Relaxed structures from a DFT study of randomly placed Al atoms on Au sites in AuAl2 (Fm-3m); 5.8 per 100 lattice sites, or 17% of the Au sites

They can include metastable forms, forms that only their symmetry keeps from distorting, and reference structures, such as a clean host or a free molecule. Many lattices were held, and may come from another functional. Learned potentials proposed many of the starting structures, and made any amorphous part.

A periodic cell (150 Al and 57 Au atoms), relaxed in PBEsol with the lattice free:
207
Lattice="6.0307 -9.0392 9.0135 -12.0396 -9.0314 -3.0112 9.0461 -9.0564 -12.035" pbc="T T T"
Al -1.439 -16.619 -13.587
Al -2.976 -15.055 -12.069
Au 0.018 -18.082 -12.04
Au 3.034 -15.082 -12.036
Al 6.041 -12.062 -12.048
Al 1.482 -19.622 -10.574
Al 1.5 -16.558 -10.572
Al -1.495 -19.595 -10.55
Al -4.477 -16.576 -10.548
Al -1.456 -16.6 -10.531
Al 4.533 -16.54 -10.524
Al 1.531 -13.556 -10.531
Al 4.514 -13.585 -10.503
Al -1.447 -13.539 -10.51
Al 4.463 -10.563 -10.546
Al 7.604 -10.57 -10.536
Au 0.008 -21.099 -9.038
Au -3.01 -18.067 -9.03
Al 3.034 -18.097 -9.022
Al -6.03 -15.058 -9.037
Au 0.029 -15.072 -9.028
Au 6.048 -15.087 -9.031
Au -2.998 -12.063 -9.033
Au 3.029 -12.054 -9.029
Au 9.041 -12.069 -9.024
Al 6.022 -9.051 -9.034
Al 1.53 -22.631 -7.556
Al -1.523 -19.624 -7.559
Al -1.481 -16.574 -7.562
Al -1.445 -13.523 -7.556
Al 1.525 -19.664 -7.538
Al 4.595 -19.621 -7.485
Al -4.508 -16.591 -7.519
Al 4.586 -16.563 -7.481
Al 7.575 -16.594 -7.521
Al 1.541 -16.52 -7.519
Al 4.529 -13.576 -7.524
Al 7.556 -13.594 -7.514
Al 10.552 -13.579 -7.531
Al -7.575 -13.511 -7.486
Al -4.514 -13.49 -7.529
Al 1.545 -13.547 -7.524
Al 4.5 -10.594 -7.49
Al 7.553 -10.606 -7.498
Al -4.511 -10.527 -7.542
Al -1.502 -10.542 -7.539
Al 1.505 -10.543 -7.539
Al 4.446 -7.55 -7.533
Au 3.039 -21.094 -6.04
Al 0.031 -18.094 -6.022
Au 6.061 -18.084 -6.017
Au 3.036 -15.078 -6.026
Au 9.063 -15.086 -6.029
Al -2.996 -15.045 -6.012
Au 6.031 -12.087 -6.023
Au -6.023 -12.046 -6.026
Au 0.026 -12.048 -6.028
Au 3.008 -9.056 -6.013
Au -3.01 -9.035 -6.028
Al 1.497 -22.57 -4.577
Al 4.589 -22.558 -4.581
Al 10.53 -19.557 -4.569
Al 13.569 -16.581 -4.551
Al 4.495 -10.605 -4.551
Al -4.543 -10.494 -4.566
Al -1.47 -10.505 -4.576
Al 7.558 -22.612 -4.525
Al -1.501 -19.635 -4.496
Al 1.574 -19.617 -4.477
Al 4.554 -19.577 -4.508
Al 7.544 -19.604 -4.52
Al -4.523 -16.57 -4.461
Al -1.484 -16.587 -4.466
Al 4.55 -16.584 -4.506
Al 7.562 -16.581 -4.52
Al 10.562 -16.585 -4.542
Al 1.575 -16.541 -4.479
Al 1.549 -13.557 -4.536
Al 4.54 -13.595 -4.521
Al 7.551 -13.595 -4.534
Al 10.552 -13.584 -4.527
Al -7.548 -13.539 -4.503
Al -4.58 -13.54 -4.505
Al -1.423 -13.531 -4.521
Al 1.518 -10.556 -4.513
Al 7.542 -10.602 -4.539
Al -10.524 -10.539 -4.51
Al -7.544 -10.539 -4.511
Al -4.514 -7.513 -4.53
Al -1.512 -7.526 -4.525
Al 1.489 -7.536 -4.514
Al 4.447 -7.539 -4.499
Al 1.487 -4.521 -4.498
Au 0.021 -21.095 -3.02
Au 6.047 -21.111 -3.02
Au -2.993 -18.089 -3.025
Au 3.03 -18.083 -3.013
Au 9.047 -18.096 -3.025
Au -6.017 -15.056 -3.006
Au 0.011 -15.07 -3.023
Au 6.056 -15.082 -3.016
Au 12.055 -15.076 -3.027
Au 3.035 -12.068 -3.012
Au 9.044 -12.067 -3.024
Au -9.035 -12.045 -3.013
Al -3.008 -12.042 -3.019
Al 6.008 -9.06 -2.999
Au -6.02 -9.03 -3.028
Au 0.001 -9.04 -3.013
Au -3.005 -6.016 -3.01
Au 3.006 -6.026 -3.013
Al 13.568 -16.576 -1.583
Al 10.508 -16.54 -1.562
Al -4.54 -7.501 -1.555
Al 1.535 -22.547 -1.542
Al -1.476 -19.579 -1.5
Al 1.524 -19.566 -1.501
Al 4.53 -19.588 -1.522
Al 7.525 -19.594 -1.512
Al -4.503 -16.57 -1.494
Al -1.496 -16.592 -1.491
Al 1.516 -16.589 -1.505
Al 4.535 -16.587 -1.516
Al 7.531 -16.605 -1.512
Al -4.539 -13.589 -1.468
Al -1.505 -13.629 -1.507
Al 1.553 -13.597 -1.546
Al 4.52 -13.62 -1.539
Al 7.575 -13.614 -1.548
Al 10.555 -13.573 -1.528
Al -7.539 -13.542 -1.512
Al -10.519 -10.551 -1.511
Al 4.486 -10.582 -1.478
Al 7.576 -10.58 -1.509
Al -7.544 -10.537 -1.527
Al -4.588 -10.536 -1.519
Al -1.463 -10.527 -1.531
Al 1.549 -10.524 -1.537
Al -7.52 -7.526 -1.523
Al -1.471 -7.486 -1.536
Al 1.513 -7.528 -1.506
Al 4.482 -7.485 -1.468
Al -4.542 -4.536 -1.534
Al -1.463 -4.538 -1.535
Al 1.514 -4.509 -1.504
Au 0.01 -18.074 -0.011
Au 6.024 -18.088 -0.017
Au -2.999 -15.067 -0.002
Au 3.017 -15.077 -0.01
Au 9.041 -15.075 -0.008
Al 0.018 -12.069 -0.005
Al 6.043 -12.088 0.013
Au -6.021 -12.044 -0.009
Al -3.005 -9.031 -0.004
Au 3.03 -9.035 -0.005
Au 0.015 -6.024 -0.006
Al -1.497 -19.56 1.492
Al -4.503 -16.575 1.501
Al -1.492 -16.583 1.5
Al 1.51 -16.58 1.495
Al 4.528 -16.589 1.488
Al 7.512 -16.598 1.495
Al -7.518 -13.563 1.498
Al -4.52 -13.573 1.505
Al -1.53 -13.597 1.539
Al 1.543 -13.601 1.529
Al 4.503 -13.61 1.528
Al 7.569 -13.618 1.549
Al 10.507 -13.513 1.457
Al -4.515 -10.603 1.507
Al 1.558 -10.518 1.517
Al 4.518 -10.521 1.533
Al 7.568 -10.524 1.542
Al -1.444 -7.505 1.527
Al 1.532 -7.517 1.498
Al 4.532 -7.525 1.521
Al -1.475 -4.543 1.524
Al 1.519 -4.514 1.505
Al -1.485 -10.547 1.56
Au -2.995 -18.073 3.001
Au -6.014 -15.067 2.986
Au 0.006 -15.06 3.003
Au 6.027 -15.082 3.002
Au 3.025 -12.06 2.99
Au 9.038 -12.051 3.007
Au -2.992 -12.046 3.006
Au 0.023 -9.043 2.992
Au 6.043 -9.043 2.999
Au 3.019 -6.017 3.005
Al -4.512 -16.567 4.481
Al -1.496 -16.566 4.494
Al -4.509 -13.567 4.48
Al 1.52 -13.552 4.501
Al 4.53 -13.556 4.502
Al -1.49 -13.549 4.518
Al 1.52 -10.55 4.496
Al -1.471 -10.54 4.529
Al 4.53 -10.546 4.496
Al 7.535 -10.548 4.522
Al 1.519 -7.531 4.497
Al 4.524 -7.537 4.493
Au -6.008 -18.067 6.002
Au -3.002 -15.057 5.995
Au 0.018 -12.053 6.01
Au 6.028 -12.05 6.006
Au 3.016 -9.038 5.992
Al 4.558 -10.503 7.464

A periodic cell (150 Al and 57 Au atoms), relaxed in PBEsol with the lattice free:
207
Lattice="9.0413 9.0189 -6.0254 -12.0711 9.0315 -3.018 -0.0057 9.006 15.0356" pbc="T T T"
Al -4.575 16.505 -7.498
Al -1.498 16.519 -7.488
Al 9.032 9.023 -6.009
Au -0.009 12.041 -6.046
Au -3.038 15.028 -6.031
Al 4.502 7.508 -4.516
Al -4.511 10.53 -4.528
Al -1.515 10.537 -4.541
Al 1.484 10.538 -4.538
Al 4.467 10.484 -4.481
Al 7.512 10.53 -4.458
Al -4.538 13.537 -4.505
Al -1.52 13.532 -4.532
Al 1.484 13.536 -4.544
Al -7.55 13.556 -4.529
Al 4.478 13.565 -4.489
Al -4.538 16.539 -4.512
Al -1.532 16.536 -4.516
Al 1.481 16.533 -4.534
Au 3.012 6.011 -3.018
Au -6.041 9.026 -3.025
Au -0.005 9.033 -3.025
Au 6.024 9.012 -3.014
Au -9.054 12.042 -3.025
Au -3.028 12.04 -3.022
Au 3.008 12.039 -3.025
Au -6.049 15.044 -3.018
Au -0.015 15.037 -3.032
Au -3.031 18.029 -3.014
Al -4.553 4.54 -1.553
Al -4.569 7.488 -1.57
Al -1.487 7.498 -1.564
Al -1.515 10.53 -1.592
Al 1.551 10.49 -1.569
Al -4.594 10.584 -1.559
Al -1.555 13.585 -1.562
Al 1.534 13.577 -1.582
Al -1.489 4.535 -1.541
Al 1.516 4.528 -1.516
Al -7.546 7.529 -1.503
Al 1.511 7.512 -1.538
Al 4.526 7.502 -1.518
Al -7.558 10.525 -1.503
Al 4.536 10.53 -1.516
Al 7.545 10.494 -1.487
Al -10.515 10.561 -1.471
Al -7.548 13.538 -1.518
Al -4.548 13.549 -1.509
Al 4.517 13.516 -1.496
Al -4.532 16.534 -1.514
Al -1.518 16.545 -1.525
Al 1.476 16.552 -1.541
Al -4.528 19.527 -1.516
Al -1.529 19.53 -1.516
Al -3.04 3.016 0.005
Au -6.029 6.018 -0.012
Au -0.007 6.017 -0.018
Au -9.056 9.014 -0.001
Al -3.053 9.025 -0.046
Au 3.025 9.016 -0.024
Au -6.058 12.038 -0.015
Al 0.006 12.033 -0.035
Au 6.034 12.019 -0.008
Au -9.055 15.032 -0.019
Au -3.025 15.036 -0.005
Au 2.993 15.025 -0.006
Au -6.034 18.038 -0.019
Au -0.012 18.045 -0.016
Au -3.032 21.054 -0.012
Al 1.552 7.473 1.441
Al -10.528 13.47 1.448
Al -7.488 16.495 1.447
Al 1.484 16.558 1.44
Al -1.482 4.527 1.519
Al 1.506 4.505 1.487
Al -4.569 7.505 1.515
Al -1.532 7.477 1.456
Al 4.532 7.51 1.492
Al -10.578 10.504 1.51
Al -7.57 10.534 1.486
Al -1.537 10.526 1.489
Al 1.566 10.506 1.472
Al 4.549 10.508 1.49
Al -4.594 10.558 1.497
Al -7.552 13.518 1.498
Al -4.555 13.539 1.484
Al -1.567 13.547 1.484
Al 1.546 13.53 1.514
Al 4.53 13.504 1.495
Al 7.499 13.474 1.544
Al -4.538 16.536 1.495
Al 4.495 16.471 1.517
Al -1.56 16.585 1.463
Al -4.525 19.545 1.475
Al -1.529 19.555 1.482
Al 1.453 19.584 1.461
Al -1.519 22.545 1.49
Au -0.002 2.993 2.998
Au -3.025 6.02 3.011
Au -6.057 9.031 2.988
Al 0 9.001 2.992
Au -9.071 12.023 3.003
Au -3.021 12.021 2.987
Au 3.014 12.018 2.997
Au -6.038 15.021 2.998
Al -0.019 15.044 3.002
Au 6.023 15.027 3.005
Au -3.035 18.048 2.995
Al 3.004 18.05 3.011
Au -0.008 21.052 2.995
Au -3.029 24.048 3
Al -1.538 4.447 4.475
Al -4.592 7.491 4.472
Al -1.546 7.488 4.514
Al 1.546 7.475 4.49
Al -7.567 10.526 4.495
Al -1.522 10.549 4.52
Al -4.578 10.553 4.466
Al 1.512 10.556 4.515
Al 4.575 10.551 4.457
Al -10.524 13.48 4.545
Al -7.541 13.514 4.494
Al -4.542 13.533 4.499
Al -1.543 13.508 4.542
Al 1.526 13.51 4.536
Al 4.522 13.529 4.505
Al 7.537 13.527 4.505
Al -7.505 16.499 4.515
Al -4.53 16.522 4.498
Al 4.553 16.506 4.546
Al 7.535 16.532 4.516
Al -1.571 16.566 4.538
Al -4.562 19.516 4.46
Al -1.497 19.524 4.468
Al -7.527 19.588 4.525
Al 1.469 19.587 4.539
Al -4.572 22.567 4.473
Al -1.492 22.556 4.471
Al 1.495 16.54 4.57
Al 0.004 5.975 6.015
Al -3.051 9.015 6.021
Al 3.047 9.013 6.003
Au -6.04 12.025 6.002
Au -0.005 12.019 6.009
Au 6.027 12.024 6.002
Au -9.047 15.031 6.005
Au -3.02 15.021 5.999
Au 2.997 15.028 6.007
Au -6.047 18.041 6
Au -0.016 18.034 6.001
Au 6.021 18.032 6.011
Al -3.035 21.04 5.999
Au 3.002 21.047 5.998
Au -0.02 24.057 5.996
Al -1.483 10.549 7.549
Al 1.499 10.543 7.529
Al -4.548 10.596 7.524
Al -7.545 13.532 7.509
Al -4.529 13.549 7.505
Al -1.513 13.536 7.521
Al 1.495 13.536 7.528
Al 4.498 13.532 7.506
Al -10.591 16.506 7.487
Al -7.515 16.506 7.487
Al -4.517 16.522 7.497
Al -1.51 16.514 7.518
Al 1.487 16.532 7.535
Al 4.494 16.52 7.524
Al 7.485 16.496 7.489
Al -4.556 19.505 7.538
Al -1.492 19.507 7.526
Al 1.499 19.537 7.514
Al 4.46 19.5 7.49
Al -7.531 19.583 7.48
Al 1.492 22.547 7.492
Al -4.577 22.562 7.527
Al -1.497 22.566 7.524
Al -1.507 7.506 7.566
Al 1.529 7.504 7.554
Au 0.004 9.003 9.01
Au -3.023 12.026 9.012
Au 3.006 12.025 9.019
Au -6.036 15.035 9
Au -0.009 15.021 9.025
Au 6.011 15.016 9.014
Al -9.048 18.04 9.012
Au -3.023 18.031 8.997
Au 2.994 18.025 9.023
Au -6.042 21.044 9.01
Al -1.51 10.507 10.512
Al 1.471 10.539 10.494
Al -7.528 13.537 10.518
Al -4.532 13.538 10.503
Al -1.509 13.513 10.514
Al 1.493 13.527 10.528
Al 4.501 13.524 10.526
Al -10.567 16.5 10.525
Al -7.504 16.498 10.544
Al -4.517 16.533 10.496
Al -1.515 16.532 10.502
Al 1.493 16.525 10.525
Al -7.507 19.577 10.549
Al -4.488 10.557 10.565
Au -0.008 12.007 12.031
Au -3.02 15.02 12.006
Al -1.53 10.516 13.486
Al 1.508 10.562 13.54

A periodic cell (150 Al and 57 Au atoms), relaxed in PBEsol with the lattice free:
207
Lattice="12.053 -3.0055 9.0031 3.02 15.0904 0.012 -6.0189 3.0259 15.0018" pbc="T T T"
Al 1.52 1.483 1.53
Al 1.508 4.6 1.519
Al 1.53 7.564 1.507
Al 1.541 10.555 1.501
Al 4.557 13.532 1.532
Au 3.008 0.001 2.995
Al -0.004 3.027 3.023
Au 3.023 6.046 3.016
Au 6.037 9.053 3.013
Au 3.037 12.065 3.004
Al -1.53 1.466 4.549
Al 4.528 1.514 4.51
Al 4.536 4.525 4.519
Al 7.543 7.547 4.495
Al 1.518 7.564 4.5
Al 4.534 7.551 4.512
Al 1.536 10.565 4.496
Al 4.538 10.565 4.51
Al 7.535 10.574 4.511
Al 1.545 13.56 4.518
Al 4.528 13.572 4.519
Al 7.533 13.591 4.516
Al 1.541 1.478 4.555
Al 1.558 4.565 4.553
Au 6.022 0.006 6.005
Au 3.015 3.015 6.008
Au 0.016 6.035 6.009
Au 6.034 6.044 6.002
Au 3.031 9.063 6.005
Au 9.042 9.072 5.998
Au 0.019 12.068 6.014
Au 6.029 12.078 6.011
Au 3.022 15.09 6.018
Al 7.497 4.496 7.45
Al 7.512 7.588 7.448
Al 7.52 -1.499 7.501
Al -1.499 1.508 7.512
Al 1.501 1.516 7.512
Al 4.517 1.511 7.499
Al 7.536 1.499 7.497
Al 10.536 1.517 7.511
Al -1.49 4.517 7.514
Al 1.51 4.512 7.523
Al 4.51 4.542 7.487
Al 10.586 4.482 7.48
Al -1.52 7.511 7.463
Al 1.565 7.51 7.462
Al 4.53 7.548 7.5
Al 10.579 7.601 7.454
Al 1.557 10.601 7.466
Al 4.547 10.566 7.505
Al 7.543 10.587 7.489
Al 10.531 10.589 7.5
Al 1.512 13.6 7.502
Al 4.532 13.588 7.495
Al 7.53 13.59 7.501
Au 3.014 0.011 9.002
Au 9.038 0.008 9.003
Au -0.006 3.026 9.015
Au 6.028 3.024 8.986
Au 12.056 3.028 9.016
Au 3.011 6.041 9.008
Al 9.055 6.041 8.979
Al 0.015 9.047 8.981
Au 6.046 9.055 9.016
Au 12.056 9.061 9.005
Au 3.024 12.08 9.014
Au 9.042 12.094 9.014
Al 15.058 12.072 9.008
Au 0.002 15.096 9.021
Al 4.477 4.493 10.445
Al 7.532 -1.491 10.507
Al 10.49 -1.492 10.501
Al 4.535 1.522 10.493
Al 7.521 1.501 10.486
Al 10.505 1.547 10.481
Al -1.55 1.566 10.477
Al 1.55 1.568 10.468
Al -1.513 4.543 10.492
Al 1.496 4.537 10.51
Al 7.545 4.471 10.478
Al 10.585 4.515 10.537
Al -1.52 7.516 10.513
Al 1.524 7.513 10.532
Al 10.617 7.549 10.503
Al 4.481 7.576 10.475
Al 7.541 7.568 10.485
Al 4.517 10.546 10.493
Al 13.55 10.517 10.549
Al -1.537 10.552 10.499
Al 1.546 10.566 10.509
Al 7.544 10.595 10.466
Al 10.593 10.625 10.47
Al -1.544 13.637 10.493
Al 1.505 13.6 10.466
Al 4.531 13.603 10.461
Al 7.578 13.64 10.482
Au 6.034 0.012 12.009
Au -3.017 3.036 12.006
Au 3.023 3.035 12.004
Au 9.032 3.032 12.007
Au -0.001 6.05 12.009
Al 6.025 6.035 11.995
Au 12.063 6.053 12.008
Au -3.001 9.061 12.006
Au 3.007 9.063 12.005
Al 9.072 9.082 12.011
Al -0.002 12.081 12.015
Al 6.038 12.097 12.019
Au 12.076 12.075 12.014
Al 3.026 15.126 12.008
Al 4.497 1.484 13.47
Al 7.563 1.473 13.479
Al -1.526 1.562 13.533
Al 1.537 1.574 13.54
Al 10.52 1.571 13.547
Al -4.517 4.538 13.453
Al -1.468 4.522 13.48
Al 4.482 4.52 13.513
Al 7.581 4.525 13.515
Al 10.573 4.541 13.508
Al 1.51 4.554 13.507
Al 1.519 7.541 13.524
Al 10.597 7.526 13.543
Al -1.47 7.58 13.485
Al 4.495 7.589 13.518
Al 7.544 7.56 13.547
Al 1.527 10.537 13.547
Al 4.497 10.552 13.532
Al -1.547 13.618 13.543
Al 10.566 13.589 13.512
Al -1.472 16.576 13.481
Al -1.528 10.542 13.558
Al 7.548 10.589 13.563
Al 10.62 10.608 13.553
Al 1.516 13.598 13.557
Al 4.525 13.604 13.567
Al 7.59 13.623 13.556
Au 9.057 0.006 15.002
Au 0.005 3.039 15.002
Al 6.031 3.003 15.02
Au 3.042 6.046 15.007
Al -3.003 6.054 15.016
Au 9.039 6.055 15.012
Au 0.009 9.054 15.014
Au 6.04 9.075 15.003
Au -2.994 12.078 15.01
Au 3.014 12.091 15.011
Au 9.065 12.075 15.01
Au 0.019 15.093 15.005
Au 6.028 15.102 15.014
Al 1.5 1.524 16.518
Al 4.482 1.471 16.54
Al 7.582 1.47 16.532
Al -1.454 4.51 16.536
Al 1.517 4.538 16.503
Al 4.483 4.532 16.521
Al 7.563 4.549 16.518
Al 1.53 7.554 16.506
Al 4.506 7.607 16.485
Al 7.553 7.603 16.509
Al 10.53 7.596 16.488
Al -1.488 10.583 16.524
Al 1.518 10.577 16.52
Al 4.531 10.595 16.512
Al 7.55 10.587 16.537
Al 10.559 10.576 16.521
Al -1.481 13.571 16.52
Al 1.521 13.596 16.539
Al 4.528 13.6 16.539
Al 7.538 13.573 16.514
Al 10.565 13.579 16.51
Al 1.532 16.6 16.524
Al -1.455 7.593 16.551
Au 6.031 0.007 17.983
Au 3.022 3.028 18.011
Au 9.038 3.039 17.994
Au 0.017 6.048 17.998
Al 6.018 6.061 18.027
Au 3.027 9.077 17.997
Au 9.044 9.073 18.036
Au 6.034 12.086 18.008
Au 3.026 15.112 18.027
Al 1.513 1.527 19.511
Al 4.528 1.506 19.503
Al 7.534 1.518 19.486
Al 1.499 4.536 19.505
Al 7.562 4.518 19.533
Al 1.51 7.565 19.489
Al 4.478 7.608 19.537
Al 4.527 10.593 19.495
Al 7.518 10.596 19.522
Al 4.535 13.599 19.513
Al 7.533 13.602 19.499
Al 10.541 13.614 19.508
Al 4.491 4.502 19.553
Al 7.549 7.593 19.554
Au 6.041 3.033 21.007
Au 3.016 6.048 21.001
Au 6.025 9.065 21.016
Au 9.034 12.104 21.02
Au 6.034 15.108 21.014
Al 4.48 1.558 22.466
Al 7.512 4.588 22.49
Al 7.545 7.575 22.527
Al 7.543 10.563 22.517
Al 7.492 13.565 22.476

A periodic cell (138 Al and 69 Au atoms), relaxed in PBEsol with the lattice free:
207
Lattice="6.0067 -9.0157 9.0086 -11.996 -8.9953 -2.9942 9.0005 -8.9968 -11.986" pbc="T T T"
Al -1.494 -16.493 -13.481
Au 0.005 -17.996 -11.979
Au -2.996 -14.994 -11.982
Au 3.005 -14.998 -11.981
Au 6.003 -11.997 -11.982
Al -1.492 -19.498 -10.479
Al 1.503 -19.499 -10.48
Al -4.493 -16.495 -10.482
Al -1.498 -16.496 -10.484
Al 1.507 -16.499 -10.481
Al 4.502 -16.5 -10.481
Al -1.494 -13.496 -10.485
Al 1.502 -13.497 -10.486
Al 4.506 -13.499 -10.482
Al 4.5 -10.497 -10.487
Al 7.504 -10.498 -10.485
Au 0.007 -21.001 -8.977
Au -2.994 -17.998 -8.98
Au 3.006 -18.002 -8.978
Au -5.995 -14.994 -8.984
Au 0.005 -14.999 -8.982
Au 6.005 -15.003 -8.98
Au -2.995 -11.995 -8.986
Au 3.004 -12 -8.983
Au 9.003 -12.001 -8.983
Au 6.002 -8.998 -8.986
Al 1.505 -22.502 -7.478
Al -1.495 -19.499 -7.482
Al 1.508 -19.503 -7.478
Al 4.505 -19.504 -7.479
Al -4.497 -16.496 -7.485
Al -1.492 -16.5 -7.482
Al 1.503 -16.501 -7.483
Al 4.508 -16.505 -7.48
Al 7.503 -16.504 -7.482
Al -7.499 -13.493 -7.49
Al -4.493 -13.497 -7.486
Al -1.497 -13.498 -7.487
Al 1.507 -13.502 -7.484
Al 4.502 -13.502 -7.485
Al 7.506 -13.504 -7.483
Al 10.501 -13.503 -7.484
Al -4.499 -10.495 -7.491
Al -1.494 -10.498 -7.488
Al 1.501 -10.498 -7.488
Al 4.505 -10.5 -7.486
Al 7.5 -10.5 -7.487
Al 4.499 -7.497 -7.491
Au 3.008 -21.006 -5.975
Au 0.007 -18.002 -5.979
Au 6.008 -18.007 -5.978
Au -2.994 -14.999 -5.984
Au 3.007 -15.005 -5.981
Au 9.005 -15.006 -5.981
Au -5.996 -11.996 -5.988
Au 0.006 -12.001 -5.986
Au 6.005 -12.003 -5.984
Au -2.996 -8.997 -5.99
Au 3.003 -9 -5.987
Al 1.511 -22.507 -4.476
Al 4.507 -22.507 -4.477
Al 7.512 -22.51 -4.474
Al -1.49 -19.504 -4.48
Al 1.506 -19.504 -4.48
Al 4.51 -19.508 -4.477
Al 7.507 -19.508 -4.479
Al 10.511 -19.51 -4.476
Al -4.492 -16.501 -4.484
Al -1.496 -16.501 -4.485
Al 1.509 -16.505 -4.481
Al 4.505 -16.505 -4.482
Al 7.509 -16.508 -4.48
Al 10.504 -16.508 -4.482
Al 13.508 -16.509 -4.479
Al -7.494 -13.497 -4.488
Al -4.498 -13.499 -4.49
Al -1.492 -13.502 -4.485
Al 1.504 -13.503 -4.487
Al 4.508 -13.506 -4.484
Al 7.503 -13.505 -4.485
Al 10.506 -13.507 -4.483
Al -10.495 -10.495 -4.492
Al -7.499 -10.495 -4.493
Al -4.494 -10.499 -4.49
Al -1.498 -10.5 -4.492
Al 1.506 -10.502 -4.488
Al 4.502 -10.502 -4.489
Al 7.505 -10.504 -4.486
Al -4.5 -7.497 -4.495
Al -1.495 -7.499 -4.492
Al 1.5 -7.499 -4.493
Al 4.504 -7.501 -4.489
Al 1.502 -4.497 -4.495
Au 0.009 -21.006 -2.977
Au 6.01 -21.01 -2.976
Au -2.992 -18.003 -2.982
Au 3.009 -18.007 -2.978
Au 9.009 -18.01 -2.977
Au -5.994 -15 -2.986
Au 0.007 -15.005 -2.983
Au 6.008 -15.007 -2.981
Au 12.006 -15.01 -2.98
Au -8.995 -11.997 -2.99
Au -2.994 -12.002 -2.988
Au 3.006 -12.005 -2.986
Au 9.005 -12.006 -2.984
Au -5.996 -8.999 -2.992
Au 0.004 -9.002 -2.99
Au 6.003 -9.003 -2.987
Au -2.997 -5.999 -2.994
Au 3.001 -6 -2.992
Al 1.508 -22.508 -1.479
Al -1.494 -19.505 -1.483
Al 1.511 -19.509 -1.479
Al 4.508 -19.509 -1.48
Al 7.512 -19.512 -1.477
Al -4.496 -16.502 -1.488
Al -1.491 -16.506 -1.483
Al 1.506 -16.506 -1.484
Al 4.511 -16.509 -1.481
Al 7.506 -16.509 -1.482
Al 10.509 -16.511 -1.48
Al 13.504 -16.511 -1.481
Al -7.497 -13.499 -1.491
Al -4.492 -13.503 -1.488
Al -1.496 -13.503 -1.489
Al 1.509 -13.506 -1.485
Al 4.504 -13.507 -1.487
Al 7.508 -13.508 -1.483
Al 10.503 -13.508 -1.485
Al -10.498 -10.497 -1.495
Al -7.493 -10.5 -1.492
Al -4.497 -10.501 -1.493
Al -1.493 -10.504 -1.49
Al 1.502 -10.504 -1.492
Al 4.506 -10.506 -1.488
Al 7.501 -10.506 -1.489
Al -7.499 -7.498 -1.497
Al -4.494 -7.501 -1.493
Al -1.5 -7.502 -1.495
Al 1.504 -7.503 -1.493
Al 4.499 -7.502 -1.494
Al -4.5 -4.498 -1.498
Al -1.497 -4.5 -1.496
Al 1.498 -4.5 -1.497
Au 0.009 -18.008 0.019
Au 6.011 -18.012 0.021
Au -2.993 -15.005 0.014
Au 3.009 -15.009 0.017
Au 9.008 -15.011 0.019
Au -5.994 -12.002 0.01
Au 0.006 -12.006 0.012
Au 6.006 -12.008 0.014
Au -2.995 -9.004 0.009
Au 3.004 -9.006 0.009
Au 0.002 -6.003 0.006
Au 0 0.001 0.001
Al -1.489 -19.509 1.518
Al -4.49 -16.506 1.514
Al -1.494 -16.507 1.513
Al 1.511 -16.51 1.517
Al 4.507 -16.511 1.515
Al 7.511 -16.513 1.519
Al -7.492 -13.504 1.51
Al -4.496 -13.504 1.509
Al -1.491 -13.508 1.513
Al 1.505 -13.508 1.511
Al 4.509 -13.51 1.514
Al 7.504 -13.51 1.513
Al 10.508 -13.512 1.517
Al -4.493 -10.505 1.509
Al -1.497 -10.506 1.508
Al 1.507 -10.508 1.51
Al 4.502 -10.507 1.508
Al 7.506 -10.509 1.512
Al -1.494 -7.505 1.507
Al 1.501 -7.505 1.505
Al 4.504 -7.507 1.507
Al -1.5 -4.503 1.502
Al 1.503 -4.504 1.504
Au -2.99 -18.009 3.017
Au -5.992 -15.006 3.013
Au 0.009 -15.01 3.015
Au 6.008 -15.012 3.017
Au -2.993 -12.007 3.012
Au 3.007 -12.01 3.012
Au 9.006 -12.011 3.014
Au 0.006 -9.007 3.008
Au 6.004 -9.009 3.01
Au 3.003 -6.007 3.006
Al -4.493 -16.508 4.512
Al -1.489 -16.511 4.515
Al -4.491 -13.509 4.512
Al -1.493 -13.509 4.51
Al 1.51 -13.512 4.513
Al 4.505 -13.512 4.512
Al -1.491 -10.509 4.509
Al 1.504 -10.509 4.508
Al 4.508 -10.511 4.51
Al 7.503 -10.51 4.509
Al 1.507 -7.509 4.506
Al 4.501 -7.508 4.505
Au -2.99 -15.011 6.013
Au 0.009 -12.011 6.011
Au 6.007 -12.013 6.013
Au 3.006 -9.011 6.009
Al 4.505 -10.513 7.508
